Relaxed structures: amorphous SiO2/HfO2 with an oxide layer of 75% Al and 25% Ra

Each slab has the added oxide between SiO2 below and HfO2 above. Learned potentials melted, quenched and relaxed it. DFT then relaxed only its middle, for up to 12 steps.

A slab (Al6Hf24O107Ra2Si24), relaxed in r2SCAN:
163
Lattice="10.5 0 0 0 10.5 0 0 0 29" pbc="T T F"
O 4.016 4.548 5.319
O 1.372 5.433 5.438
O 9.2 5.596 5.391
O 5.059 8.904 5.399
O 6.581 5.103 5.525
O 3.246 7.139 5.498
O 7.426 7.683 5.564
O 7.062 10.428 5.637
O 5.934 2.507 5.683
O 8.515 2.015 5.786
O 2.529 9.743 5.777
Si 2.9 5.617 5.906
O 0.161 3.307 5.959
Si 5.436 4.038 5.99
Si 7.759 6.128 5.973
O 0.315 0.647 6.088
Si 0.003 4.905 6.112
Si 3.629 8.592 6.07
Si 6.535 8.962 6.066
Si 7.073 1.446 6.216
Si 9.963 1.967 6.489
Si 1.467 10.311 6.862
O 2.956 5.472 7.531
O 5.168 4.098 7.605
O 7.894 6.068 7.584
O 0.84 8.974 7.58
O 10.377 5.223 7.711
O 3.792 8.636 7.706
O 6.391 8.9 7.705
O 7.075 1.338 7.835
O 2.117 0.875 7.935
O 9.82 1.981 8.108
O 5.305 6.587 8.065
Si 4.356 5.309 8.33
O 4.625 1.343 8.414
Si 5.158 8.145 8.447
Si 9.157 5.873 8.564
O 9.638 7.418 8.926
Si 10.483 8.764 8.956
Si 3.143 1.237 9.11
Si 6.081 1.595 9.092
O 9.48 10.062 9.062
Si 9.146 1.091 9.343
O 3.069 2.648 9.905
O 4.206 4.978 9.89
O 8.941 5.061 9.898
O 7.284 0.748 9.973
O 5.169 8.332 10.021
O 5.769 2.818 10.089
O 2.957 0.072 10.171
O 0.968 8.792 10.23
Si 4.32 3.493 10.535
O 9.534 1.72 10.753
Si 2.027 9.638 11.13
Al 9.573 4.994 11.519
Si 4.753 8.835 11.505
Si 7.048 0.095 11.551
O 7.871 9.24 11.617
O 5.441 10.344 11.585
O 3.172 8.66 11.709
O 0.737 4.763 11.916
O 4.285 3.545 12.131
Si 9.007 2.099 12.321
O 1.33 10.44 12.275
O 8.74 3.677 12.36
O 8.894 6.454 12.375
O 7.555 1.302 12.481
O 6.197 5.349 12.667
O 5.35 7.963 12.694
Al 8.663 8.197 12.761
Si 4.84 4.708 13.196
O 3.544 5.67 13.299
O 9.982 1.513 13.435
Hf 1.808 4.801 13.53
Al 7.634 5.821 13.482
O 9.723 9.11 13.725
Al 0.325 10.471 13.677
O 7.438 7.636 14.036
Si 5.864 8.175 14.207
O 5.144 3.988 14.627
O 5.802 9.739 14.577
O 0.881 5.867 14.844
O 2.386 3.483 14.938
O 7.99 5.011 14.94
O 1.163 10.202 15.198
O 5.216 7.211 15.314
Al 5.219 0.323 15.804
Hf 7.086 3.562 15.848
O 3.502 0.917 15.935
O 5.762 1.965 15.96
Hf 3.896 3.143 16.13
Ra 8.945 8.669 16.328
Si 1.998 0.33 16.405
Hf 1.361 5.608 16.712
O 1.171 1.623 16.923
O 8.447 2.65 16.94
O 3.365 5.185 16.974
O 5.89 4.442 17.105
Hf 5.159 6.37 17.125
O 0.703 7.423 17.184
O 5.745 10.033 17.269
O 0.186 4.319 17.649
O 2.359 9.751 17.612
O 6.763 7.409 17.784
O 3.634 7.608 17.931
Hf 10.118 2.253 17.993
O 3.302 3.013 18.117
O 9.337 0.361 18.204
Al 1.902 7.874 18.405
Hf 4.445 9.401 18.527
Ra 6.735 1.71 19.102
O 1.738 6.066 19.053
O 5.219 5.92 19.299
O 4.288 0.654 19.359
Hf 3.498 4.813 19.384
O 8.692 6.094 19.536
O 0.986 1.158 19.584
Hf 10.314 5.026 19.59
Hf 2.854 1.887 19.74
O 9.287 3.282 19.69
Hf 6.923 7.06 19.715
Hf 10.296 9.959 19.703
O 1.361 8.718 19.879
O 5.415 8.592 20.041
O 4.683 3.344 20.144
O 1.751 3.701 20.123
O 8.621 8.816 20.083
O 3.331 4.947 21.706
O 6.833 4.948 21.705
O 10.331 4.947 21.704
O 3.33 10.199 21.718
O 6.833 10.198 21.715
O 10.329 10.199 21.72
O 3.331 2.418 21.905
O 6.829 2.42 21.906
O 10.329 2.42 21.906
O 3.331 7.673 21.91
O 6.83 7.672 21.909
O 10.331 7.672 21.91
Hf 1.581 3.533 22.187
Hf 5.08 3.532 22.189
Hf 8.579 3.534 22.187
Hf 1.581 8.787 22.202
Hf 5.081 8.785 22.2
Hf 8.58 8.786 22.201
Hf 3.33 0.95 23.3
Hf 6.83 0.948 23.299
Hf 10.329 0.951 23.301
Hf 3.33 6.195 23.292
Hf 6.83 6.195 23.292
Hf 10.33 6.194 23.292
O 1.58 2.095 23.716
O 5.079 2.093 23.72
O 8.578 2.095 23.718
O 1.58 4.899 23.662
O 5.081 4.899 23.662
O 8.583 4.9 23.662
O 1.58 7.339 23.721
O 5.079 7.339 23.722
O 8.578 7.34 23.72
O 1.581 10.153 23.677
O 5.084 10.151 23.674
O 8.578 10.153 23.676

A slab (Al6Hf24O107Ra2Si24), relaxed in r2SCAN:
163
Lattice="10.5 0 0 0 10.5 0 0 0 29" pbc="T T F"
O 4.233 2.712 5.24
O 6.726 3.791 5.17
O 1.91 1.123 5.63
O 9.252 4.657 5.666
O 4.84 5.424 5.834
Si 5.255 3.833 5.855
O 0.233 6.815 5.983
O 0.331 9.541 6.005
Si 3.357 1.663 6.156
Si 7.985 3.82 6.198
O 4.16 0.255 6.384
O 8.288 2.269 6.517
O 8.543 8.26 6.459
Si 10.364 5.351 6.622
Si 10.164 8.204 6.618
Si 1.011 0.326 6.731
O 1.026 4.237 6.765
O 6.202 9.382 6.858
O 4.175 7.852 6.99
Si 4.406 6.244 7.2
Si 4.647 9.438 7.237
O 10.489 1.35 7.437
O 2.946 2.609 7.437
O 5.408 3.419 7.452
Si 7.622 9.087 7.512
O 7.623 4.59 7.588
O 3.037 5.492 7.591
Si 8.918 1.454 7.755
Si 2.288 4.052 7.766
O 8.337 10.475 7.849
O 1.908 10.267 7.955
O 9.9 5.67 8.154
O 10.433 8.205 8.233
Si 6.268 4.406 8.441
O 5.475 5.844 8.408
O 4.267 9.809 8.778
O 7.386 8.302 8.897
O 8.599 2.178 9.152
Si 10.288 6.881 9.16
Si 2.774 10.184 9.29
O 2.06 4.106 9.38
O 6.554 3.633 9.849
O 1.125 6.49 9.973
O 2.732 1.069 10.129
O 9.065 7.068 10.274
O 2.252 9.035 10.302
Si 7.73 2.615 10.426
Si 7.58 7.735 10.352
Si 2.199 5.345 10.454
O 3.711 6.005 10.521
O 6.368 6.758 10.762
O 7.271 1.203 11.108
Si 4.858 6.722 11.428
O 8.601 3.406 11.513
O 7.471 8.97 11.487
Si 2.32 1.278 11.677
O 4.38 8.274 11.661
Si 2.851 8.81 11.803
O 1.876 4.816 11.917
O 0.92 1.984 11.987
Si 7.021 0.045 12.205
O 2.763 10.347 12.442
O 3.248 2.318 12.568
O 2.048 7.809 12.713
O 5.566 0.292 12.801
Al 1.69 3.373 12.83
O 5.076 5.97 12.835
Si 8.707 3.932 13.036
O 9.741 7.916 13.119
Al 8.174 8.45 13.205
O 10.09 4.721 13.305
O 7.443 4.883 13.3
Al 0.69 7.223 13.538
O 7.978 10.193 13.47
Si 6.346 5.93 13.879
Hf 4.1 0.973 14.021
O 6.998 7.427 13.96
O 8.777 2.676 14.091
O 1.636 3.62 14.59
Al 0.367 4.816 14.889
O 0.93 6.416 15.008
O 2.316 0.964 15.151
O 4.57 2.463 15.223
O 5.779 5.407 15.275
O 4.362 9.922 15.326
Si 8.833 2.745 15.725
O 9.84 4.037 16.138
Ra 6.992 10.377 16.074
Hf 2.611 2.763 16.248
O 7.351 3.038 16.214
O 9.395 1.393 16.43
Al 3.059 10.428 16.406
Hf 5.582 3.935 16.697
O 3.582 4.336 16.829
Ra 4.199 7.26 16.905
O 3.479 1.327 17.43
O 2.468 9.289 17.517
O 7.937 8.533 17.826
O 1.105 2.639 17.887
O 5.969 5.442 17.952
O 0.794 5.96 18.124
O 5.437 9.767 18.149
O 5.715 2.27 18.202
Hf 10.145 4.289 18.313
Hf 9.881 0.892 18.41
O 0.045 9.465 18.376
O 8.707 5.659 18.59
Al 4.673 0.777 18.731
Hf 9.567 7.604 18.675
O 8.885 2.802 18.876
O 8.144 0.428 19.186
O 3.027 7.542 19.426
Hf 6.901 9.231 19.53
Hf 1.923 9.253 19.452
Hf 6.935 5.965 19.626
Hf 7.075 2.309 19.676
Hf 2.132 2.401 19.744
O 3.089 4.139 19.673
Hf 2.046 5.859 19.744
O 3.154 0.589 19.761
O 0.568 0.916 20.05
O 0.546 4.135 20.122
O 0.586 7.644 20.145
O 5.776 7.573 20.074
O 8.32 7.7 20.143
O 5.833 0.673 20.191
O 6.316 4.122 20.204
O 1.776 2.401 21.787
O 7.026 2.403 21.786
O 1.774 5.891 21.788
O 7.025 5.893 21.788
O 1.772 9.392 21.784
O 7.022 9.397 21.783
O 4.499 2.394 21.987
O 9.747 2.395 21.981
O 4.497 5.891 21.988
O 9.747 5.894 21.984
O 4.494 9.389 21.981
O 9.745 9.395 21.975
Hf 0.36 0.645 22.267
Hf 5.608 0.641 22.268
Hf 0.363 4.144 22.271
Hf 5.613 4.143 22.275
Hf 0.359 7.644 22.267
Hf 5.608 7.641 22.27
Hf 3.024 2.391 23.374
Hf 8.274 2.393 23.371
Hf 3.023 5.889 23.376
Hf 8.274 5.894 23.373
Hf 3.022 9.387 23.372
Hf 8.274 9.393 23.367
O 1.726 0.645 23.741
O 6.977 0.647 23.74
O 1.729 4.144 23.749
O 6.98 4.147 23.75
O 1.726 7.641 23.743
O 6.978 7.648 23.742
O 4.167 0.636 23.794
O 9.419 0.641 23.792
O 4.172 4.139 23.8
O 9.422 4.142 23.794
O 4.167 7.641 23.798
O 9.419 7.647 23.793

A slab (Al6Hf24O107Ra2Si24), relaxed in r2SCAN:
163
Lattice="10.5 0 0 0 10.5 0 0 0 30" pbc="T T F"
O 2.177 1.953 5.465
O 4.917 3.121 5.727
O 10.025 1.533 5.883
O 7.594 2.522 5.979
O 1.139 9.95 5.985
O 7.888 10.375 6.112
Si 1.027 1.058 6.243
Si 3.613 2.255 6.238
O 4.228 0.771 6.412
Si 8.544 1.323 6.528
O 7.317 7.693 6.509
Si 6.32 3.353 6.564
O 6.665 4.953 6.571
O 0.892 7.412 6.724
O 9.104 5.886 6.845
O 3.289 8.769 6.863
Si 1.653 8.799 7.032
O 0.946 4.78 7.066
Si 7.343 9.203 7.112
Si 7.544 6.204 7.152
Si 0.102 6.146 7.373
Si 4.272 9.977 7.381
O 3.107 3.1 7.538
O 5.803 9.532 7.504
O 1.308 1.248 7.849
O 6.145 2.661 8.042
Si 2.081 4.221 8.073
O 8.712 1.345 8.172
O 3.034 5.487 8.429
O 8.376 9.32 8.392
O 1.35 9.315 8.574
O 7.179 6.339 8.73
O 3.615 0.023 8.767
Si 2.012 0.276 8.96
O 10.498 6.438 8.953
Si 8.544 0.18 9.296
O 1.198 4.006 9.428
O 5.139 4.589 9.53
Si 5.768 3.111 9.567
Si 3.853 5.516 9.862
O 9.197 4.466 9.974
Si 0.144 5.17 9.977
O 7.13 0.341 10.055
Si 7.417 6.828 10.244
O 4.661 2.159 10.286
O 4.182 7.015 10.326
O 1.55 0.872 10.375
O 7.135 3.057 10.402
O 9.698 10.339 10.373
O 6.515 8.245 10.495
Si 8.566 3.406 11.025
Si 6.462 9.777 11.04
O 9.595 2.18 11.073
O 8.756 6.861 11.105
Si 0.117 0.919 11.201
O 4.916 10.169 11.227
O 3.22 4.908 11.266
O 0.703 5.588 11.443
O 6.526 5.985 11.399
Si 4.636 1.253 11.623
Al 5.257 7.241 11.644
Si 1.876 4.693 12.148
O 1.45 3.175 12.193
O 5.975 1.664 12.462
O 8.397 4.14 12.461
Al 8.092 5.86 12.471
O 7.241 9.811 12.489
O 3.439 1.337 12.631
O 0.573 0.708 12.733
Al 1.886 1.815 13.137
O 5.401 7.879 13.208
Si 6.931 0.717 13.326
O 8.255 1.478 13.627
O 2.013 5.117 13.761
O 7.843 6.649 13.958
Al 6.918 8.112 14.165
O 5.986 0.086 14.538
Al 8.993 2.731 14.547
O 10.145 4.021 14.46
O 1.82 2.615 14.848
Si 1.172 4.204 14.874
O 3.116 0.143 15.104
O 8.256 9.279 15.06
Si 4.635 0.587 15.353
O 4.805 2.171 15.545
O 9.952 1.461 15.569
O 6.174 7.986 15.791
Al 9.641 10.142 15.762
O 7.907 3.096 15.89
Ra 3.307 7.901 15.882
O 0.835 9.791 16.038
Hf 1.588 1.096 16.312
O 1.296 4.891 16.339
Ra 7.272 5.649 16.71
Hf 6.941 9.565 16.716
O 5.019 10.328 16.786
O 8.838 10.357 17.349
Hf 8.878 2.15 17.373
Hf 5.06 2.293 17.504
O 6.894 1.323 17.702
O 3.193 1.417 17.769
O 4.795 4.188 17.76
O 0.377 1.466 17.912
O 9.394 3.998 17.959
O 9.366 6.84 18.074
Hf 0.316 5.307 18.155
O 4.79 6.837 18.203
O 2.037 6.69 18.26
O 6.993 8.65 18.503
Hf 3.47 5.226 18.842
O 1.76 4.256 19.162
O 8.73 1.857 19.538
O 3.081 9.126 19.467
Hf 3.579 0.548 19.619
Hf 7.045 0.462 19.615
Hf 10.348 0.475 19.594
O 5.234 1.946 19.58
O 0.282 8.978 19.629
Hf 5.423 7.823 19.779
Hf 8.873 7.774 19.77
Hf 1.782 7.741 19.97
O 5.379 9.879 20.02
O 1.75 1.264 20.091
O 8.557 9.789 20.139
O 0.072 6.374 20.257
O 7.102 6.686 20.268
O 3.617 6.545 20.387
O 3.653 3.949 20.957
O 7.079 3.886 21.151
O 0.061 3.779 21.263
O 10.312 1.269 21.469
O 3.707 1.421 21.498
O 7.024 1.368 21.454
Hf 1.833 2.862 21.482
Hf 5.356 2.878 21.637
Hf 8.808 2.858 21.652
O 1.818 7.311 22.047
O 5.319 7.31 22.042
O 8.832 7.307 22.046
Hf 0.089 5.773 22.246
Hf 3.589 5.776 22.244
Hf 7.094 5.774 22.244
O 1.838 4.788 22.743
O 5.339 4.79 22.741
O 1.823 9.881 22.724
O 5.328 9.883 22.712
O 8.822 9.877 22.727
O 8.838 4.784 22.751
Hf 0.068 0.48 23.271
Hf 3.57 0.482 23.261
Hf 7.071 0.481 23.273
O 1.828 1.818 23.426
O 5.327 1.817 23.428
O 8.829 1.814 23.444
Hf 5.326 8.218 23.847
Hf 1.825 8.213 23.853
Hf 8.829 8.21 23.854
O 0.079 6.959 23.991
O 3.579 6.963 23.985
O 7.079 6.965 23.982
O 0.074 9.4 24.573
O 3.581 9.404 24.564
O 7.068 9.403 24.573

A slab (Al6Hf24O107Ra2Si24), relaxed in r2SCAN:
163
Lattice="10.5 0 0 0 10.5 0 0 0 28" pbc="T T F"
O 7.251 0.693 5.043
O 4.544 0.043 5.127
O 0.292 7.362 5.074
O 1.915 9.595 5.199
O 9.718 9.804 5.159
O 3.735 7.748 5.268
O 5.562 2.706 5.517
O 0.119 4.393 5.492
Si 0.486 8.895 5.643
Si 3.477 9.357 5.649
Si 5.759 1.071 5.68
Si 8.717 0.44 5.775
O 9.642 1.796 5.773
O 4.323 5.068 5.773
Si 0.344 5.976 5.97
Si 3.5 6.407 6.23
Si 5.507 4.121 6.389
O 1.92 6.02 6.448
Si 10.071 3.192 6.486
O 6.832 5.11 6.52
O 9.479 6.137 6.9
O 8.28 10.356 7.246
O 5.866 0.78 7.276
O 8.721 3.647 7.25
O 0.529 8.757 7.277
O 3.595 9.379 7.277
Si 8.234 5.179 7.387
O 0.654 3.058 7.702
O 4.152 6.838 7.657
O 6.113 8.684 7.663
O 5.189 3.599 7.897
Si 6.819 10.139 7.93
Si 4.563 8.34 8.081
O 0.574 0.648 8.274
Si 0.458 9.596 8.65
O 7.481 5.023 8.871
Si 0.474 2.105 9.014
Si 5.977 4.356 9.2
O 9.628 9.097 9.436
O 7.002 10.318 9.475
O 1.708 9.244 9.621
O 4.513 8.621 9.659
O 9.542 2.161 9.78
O 5.288 5.679 9.882
O 1.617 2.495 10.095
O 5.901 3.306 10.477
O 9.082 6.838 10.772
Si 9.427 8.424 10.891
Si 7.134 10.435 11.046
Si 1.706 9.427 11.234
O 7.512 1.466 11.345
Si 8.894 2.396 11.273
Si 4.633 8.775 11.257
O 8.837 4.044 11.413
Si 5.538 5.899 11.476
Si 2.115 2.027 11.586
O 3.737 2.269 11.609
O 8.206 9.289 11.584
O 5.683 9.97 11.648
O 1.687 0.468 11.657
O 0.342 8.631 11.705
Si 8.66 5.616 11.825
O 3.12 8.902 11.795
Si 5.034 3.187 11.883
O 5.114 7.377 11.899
O 7.053 5.758 12.009
O 4.618 4.758 12.211
O 9.703 1.703 12.436
O 1.521 2.761 12.878
O 9.484 6.062 13.144
O 5.738 2.753 13.288
O 1.957 6.875 13.26
Al 0.007 2.323 13.824
Al 0.313 7.15 13.793
Al 3.159 7.85 14.073
O 4.64 8.866 14.101
O 10.115 8.653 14.343
O 2.225 9.419 14.371
O 9.866 3.727 14.54
Ra 2.661 4.51 14.548
Ra 7.319 8.847 14.488
Si 5.793 2.008 14.758
O 4.354 1.196 14.863
O 0.394 1.079 15.028
O 7.169 1.206 14.956
Al 3.748 10.062 14.966
Al 9.305 5.245 15.134
Al 0.666 9.81 15.076
O 0.367 6.168 15.298
O 7.956 6.392 15.404
O 3.554 6.85 15.474
O 5.63 2.771 16.226
O 3.477 10.027 16.701
O 0.987 9.815 16.817
O 8.961 10.399 16.887
O 9.315 2.452 17.026
O 9.291 5.065 17.023
O 5.921 7.92 16.962
O 5.905 0.234 17.133
Hf 7.593 1.365 17.083
O 2.288 2.143 17.051
O 2.279 4.992 17.093
O 5.789 5.445 17.146
Hf 0.431 1.286 17.206
Hf 4.199 1.397 17.229
Hf 0.617 6.322 17.31
Hf 7.569 6.619 17.376
Hf 4.134 6.75 17.37
O 9.601 7.618 17.644
O 2.059 7.565 17.802
Hf 2.412 9.425 18.398
O 7.348 2.86 18.498
O 4.196 2.885 18.618
Hf 2.299 3.781 18.631
Hf 9.263 3.832 18.596
Hf 5.782 4.143 18.625
Hf 5.845 9.293 18.558
Hf 9.193 9.34 18.584
O 0.533 2.745 18.79
O 4.149 8.232 18.785
O 7.52 8.163 18.831
O 0.526 0.018 19.03
O 7.61 0.21 19.029
O 3.992 0.278 19.018
O 7.598 5.352 19.046
O 0.501 5.281 19.052
O 4.025 5.4 19.053
O 2.3 4.239 20.698
O 5.799 4.237 20.696
O 9.297 4.24 20.699
O 2.301 9.49 20.695
O 5.798 9.486 20.697
O 9.297 9.489 20.694
O 2.3 1.516 20.891
O 5.799 1.513 20.891
O 9.298 1.515 20.89
O 2.298 6.764 20.889
O 5.799 6.762 20.89
O 9.298 6.764 20.89
Hf 0.548 0.402 21.177
Hf 4.048 0.399 21.182
Hf 7.548 0.399 21.181
Hf 0.547 5.65 21.182
Hf 4.047 5.648 21.179
Hf 7.547 5.648 21.181
Hf 2.3 2.985 22.282
Hf 5.799 2.983 22.279
Hf 9.299 2.984 22.281
Hf 2.3 8.235 22.278
Hf 5.799 8.232 22.28
Hf 9.299 8.235 22.277
O 0.548 9.528 22.647
O 0.549 1.836 22.706
O 4.049 1.835 22.708
O 7.549 1.834 22.707
O 0.548 4.278 22.654
O 4.049 4.276 22.652
O 7.546 4.275 22.654
O 0.549 7.087 22.705
O 4.048 7.084 22.704
O 7.549 7.084 22.706
O 4.048 9.525 22.653
O 7.549 9.525 22.652

A slab (Al6Hf24O107Ra2Si24), relaxed in r2SCAN:
163
Lattice="10.5 0 0 0 10.5 0 0 0 29" pbc="T T F"
O 6.674 5.241 5.288
O 9.338 4.465 5.428
O 5.724 2.921 5.532
O 8.583 6.984 5.517
O 5.652 0.36 5.661
O 3.814 4.537 5.743
O 0.932 2.723 5.804
O 0.122 8.522 5.759
O 7.84 9.416 5.755
Si 8.158 5.497 5.917
O 5.369 8.294 5.908
O 1.144 0.239 6.002
Si 5.435 4.437 5.986
O 3.397 1.702 6.095
O 3.029 6.829 6.124
Si 9.041 8.372 6.173
Si 5.002 1.686 6.278
Si 6.322 9.556 6.321
Si 0.051 3.935 6.382
Si 1.845 1.586 6.504
O 1.177 5.092 6.604
O 2.973 9.179 6.649
Si 1.333 9.261 6.606
Si 2.759 5.348 6.705
Si 4.019 7.942 6.739
O 5.596 4.886 7.548
O 8.157 5.403 7.545
O 5.412 1.902 7.823
O 9.838 3.473 7.777
O 8.956 8.503 7.795
O 6.14 9.698 7.939
O 1.737 1.59 8.124
O 4.577 7.365 8.176
O 0.969 8.95 8.163
O 3.217 5.222 8.288
Si 8.679 4.283 8.595
Si 4.744 5.787 8.601
Si 9.995 9.21 8.808
O 9.903 0.354 8.857
O 7.448 3.324 9.053
Si 6.163 2.327 9.183
Si 0.717 1.209 9.307
Si 6.21 9.779 9.591
O 6.63 0.919 9.932
O 9.318 4.921 9.899
O 5.087 3.149 10.081
O 5.316 5.873 10.077
O 0.376 2.535 10.162
O 4.683 9.649 10.181
O 1.546 0.252 10.329
O 7.13 8.691 10.357
O 9.857 8.765 10.36
O 2.673 3.506 11.084
Si 4.248 3.415 11.438
O 9.079 0.627 11.498
Si 1.178 3.05 11.478
Si 9.26 4.744 11.518
Si 5.026 6.324 11.624
O 4 7.594 11.724
Al 7.734 7.571 11.725
Si 4.319 9.209 11.713
Si 9.563 9.622 11.737
Si 1.643 0.232 11.936
O 8.27 3.495 11.927
O 8.865 6.2 12.015
Al 8.02 1.816 12.061
O 0.26 4.25 12.061
O 4.514 4.867 12.211
O 3.019 10.018 12.307
O 6.347 6.761 12.366
O 1.398 1.754 12.477
O 4.685 2.288 12.47
O 0.493 9.75 12.556
O 8.625 8.755 12.702
O 5.446 9.79 12.695
Al 5.288 0.89 13.35
O 7.07 1.336 13.447
O 9.608 1.086 14.852
O 4.488 1.212 14.85
Ra 5.081 4.016 14.959
Al 7.848 1.051 15.055
Ra 10.176 8.795 15.125
O 4.445 6.488 15.47
O 7.557 9.987 15.803
O 7.247 2.447 15.939
Al 3.758 0.18 15.99
O 4.671 9.217 15.988
Al 0.053 1.744 16.109
O 1.606 2.476 16.118
O 2.076 10.145 16.305
Si 4.687 7.695 16.419
O 6.08 7.602 17.395
O 9.568 2.058 17.512
O 3.981 1.018 17.647
O 6.224 4.463 17.638
O 9.631 9.947 17.611
O 3.525 4.424 17.712
O 3.577 7.642 17.738
O 8.629 7.608 17.684
Hf 7.557 9.464 17.676
Hf 7.589 2.8 17.823
O 8.761 4.616 17.768
O 1.058 7.778 17.778
Hf 2.448 2.595 17.896
Hf 7.377 6.079 18.178
Hf 2.03 9.602 18.248
O 7.059 0.865 18.259
Hf 2.106 6.004 18.302
O 1.136 4.105 18.407
O 1.309 1.102 18.651
Hf 9.87 0.698 19.202
O 5.966 9.455 19.219
Hf 5.185 0.889 19.326
Hf 4.856 4.331 19.285
Hf 9.989 7.943 19.258
O 6.076 2.723 19.441
Hf 9.936 4.45 19.377
Hf 4.829 7.865 19.387
O 5.929 6.136 19.605
O 0.606 6.181 19.616
O 3.539 2.626 19.749
O 0.669 9.505 19.719
O 3.469 9.537 19.715
O 8.903 2.632 19.792
O 3.375 6.088 19.802
O 8.616 6.113 19.824
O 8.593 9.532 19.804
O 4.603 0.835 21.442
O 9.855 0.843 21.447
O 4.597 4.338 21.437
O 9.849 4.352 21.444
O 4.605 7.833 21.445
O 9.857 7.857 21.454
O 2.074 0.841 21.639
O 7.324 0.842 21.643
O 2.068 4.341 21.63
O 7.321 4.347 21.637
O 2.075 7.844 21.642
O 7.327 7.846 21.649
Hf 3.184 2.592 21.919
Hf 8.434 2.596 21.924
Hf 3.188 6.09 21.92
Hf 8.439 6.096 21.933
Hf 3.19 9.592 21.926
Hf 8.443 9.596 21.938
Hf 0.601 0.845 23.032
Hf 5.85 0.839 23.03
Hf 0.6 4.345 23.027
Hf 5.846 4.34 23.025
Hf 0.606 7.846 23.037
Hf 5.851 7.839 23.034
O 1.744 2.595 23.449
O 4.549 2.591 23.396
O 6.991 2.592 23.449
O 9.8 2.603 23.398
O 1.75 6.09 23.448
O 4.553 6.084 23.399
O 9.808 6.1 23.407
O 4.554 9.588 23.403
O 9.806 9.604 23.418
O 6.996 6.089 23.458
O 1.749 9.596 23.454
O 6.996 9.593 23.46

A slab (Al6Hf24O107Ra2Si24), relaxed in r2SCAN:
163
Lattice="10.5 0 0 0 10.5 0 0 0 29" pbc="T T F"
O 9.456 5.36 5.336
O 4.896 7.964 5.332
O 6.75 5.894 5.357
O 4.37 0.25 5.632
O 0.571 7.324 5.632
O 1.628 4.806 5.718
O 2.514 9.02 5.733
O 4.18 5.397 5.79
Si 5.356 6.507 5.951
O 6.089 2.103 6.099
O 3.513 2.834 6.077
Si 0.357 5.767 6.071
Si 4.083 9.208 6.056
O 0.042 10.028 6.086
Si 8.049 5.33 6.163
Si 1.043 8.726 6.293
Si 3.06 4.377 6.391
Si 4.574 1.642 6.45
O 7.927 3.803 6.671
O 8.487 1.21 6.868
Si 7.349 2.369 7.079
Si 9.803 0.37 7.29
O 8.207 6.273 7.483
O 5.62 6.753 7.533
O 4.476 9.098 7.637
O 0.142 5.611 7.692
O 1.114 8.47 7.885
O 0.369 1.413 7.995
O 2.906 4.525 8.014
O 4.504 1.344 8.055
O 9.441 9.755 8.419
Si 4.758 7.742 8.471
O 6.78 2.412 8.616
Si 9.351 6.058 8.597
O 3.315 7.041 8.637
Si 0.017 8.71 9.043
Si 2.795 5.624 9.24
Si 5.336 1.921 9.309
O 9.685 7.412 9.457
Si 0.722 1.076 9.57
O 8.977 4.862 9.573
O 2.187 1.679 9.905
O 5.578 7.858 9.868
O 0.813 9.943 9.895
O 5.146 3.35 9.988
O 1.355 5.821 9.968
O 3.717 5.245 10.531
O 4.644 0.984 10.562
O 10.203 1.887 10.552
Si 8.629 5.154 11.121
O 7.362 6.158 11.132
Si 3.125 1.294 11.162
Si 6.454 7.542 11.232
Si 4.484 4.03 11.252
O 7.496 8.801 11.348
Si 0.959 6.314 11.492
O 1.261 7.932 11.499
O 8.02 0.939 11.701
O 8.439 3.622 11.697
Si 9.153 2.125 11.75
O 9.894 5.917 11.794
O 3.385 2.866 11.948
O 2.321 0.122 12.023
O 9.979 9.791 12.005
Si 8.357 9.875 12.225
Si 1.05 9.373 12.299
O 5.472 4.523 12.4
O 1.814 5.493 12.535
O 5.47 7.303 12.491
O 9.713 2.068 13.268
Al 2.43 4.148 13.366
Al 5.036 5.927 13.48
O 7.974 9.693 13.738
O 1.122 9.036 13.852
O 1.435 3.007 14.021
O 3.751 4.868 14.182
Ra 7.209 2.687 14.309
Si 0.18 2.251 14.631
O 0.671 0.815 15.088
O 5.364 6.253 15.192
Al 0.319 9.644 15.293
Al 7.576 9.767 15.437
O 6.513 0.639 15.534
Ra 3.652 0.652 15.522
O 9.84 2.982 15.798
Al 4.433 4.609 15.885
O 3.296 3.221 16.11
O 3.632 8.521 16.12
O 9.238 9.295 16.056
O 6.005 3.82 16.188
Al 5.107 7.641 16.198
O 6.595 8.559 16.319
O 1.178 9.133 16.707
O 4.051 5.148 17.546
O 1.303 1.859 17.843
O 1.119 4.386 17.835
O 8.365 4.383 17.816
O 8.162 1.872 17.855
Hf 10.004 3.153 17.923
O 1.182 6.957 17.897
O 8.389 7.06 17.901
Hf 10.11 8.326 17.916
Hf 2.688 8.391 17.928
Hf 6.619 3.272 17.973
Hf 2.866 3.364 18.03
O 4.96 7.51 18.006
O 4.759 2.232 18.061
Hf 6.891 8.373 18.371
O 3.289 10.229 18.623
O 8.644 9.489 18.772
O 0.892 9.338 19.144
O 6.26 10.113 19.169
O 6.329 4.759 19.307
Hf 1.374 0.69 19.441
Hf 8.331 5.703 19.421
Hf 4.606 5.938 19.377
Hf 8.107 0.746 19.475
Hf 4.731 0.879 19.48
Hf 1.16 5.701 19.473
O 9.98 4.479 19.698
O 2.982 4.669 19.714
O 9.999 1.668 19.775
O 2.997 7.291 19.821
O 6.526 2.036 19.949
O 9.982 7.084 19.899
O 2.963 1.946 19.962
O 6.593 7.192 19.962
O 1.242 0.77 21.579
O 4.752 0.77 21.581
O 8.243 0.769 21.584
O 1.242 6.021 21.58
O 4.749 6.021 21.582
O 8.242 6.018 21.583
O 1.241 3.294 21.772
O 4.744 3.295 21.774
O 8.241 3.293 21.78
O 1.244 8.545 21.772
O 4.746 8.545 21.775
O 8.244 8.544 21.777
Hf 2.994 2.181 22.063
Hf 6.492 2.178 22.069
Hf 9.991 2.179 22.066
Hf 2.994 7.431 22.064
Hf 6.495 7.428 22.067
Hf 9.993 7.43 22.065
Hf 1.243 4.765 23.162
Hf 4.744 4.765 23.164
Hf 8.242 4.764 23.167
Hf 1.245 10.015 23.162
Hf 4.747 10.015 23.164
Hf 8.245 10.014 23.166
O 2.995 0.807 23.532
O 6.494 0.805 23.542
O 9.994 0.807 23.539
O 2.992 6.057 23.533
O 6.493 6.055 23.541
O 9.992 6.057 23.538
O 2.991 3.617 23.587
O 6.49 3.614 23.594
O 9.994 3.616 23.591
O 2.994 8.867 23.589
O 6.495 8.864 23.593
O 9.996 8.867 23.59
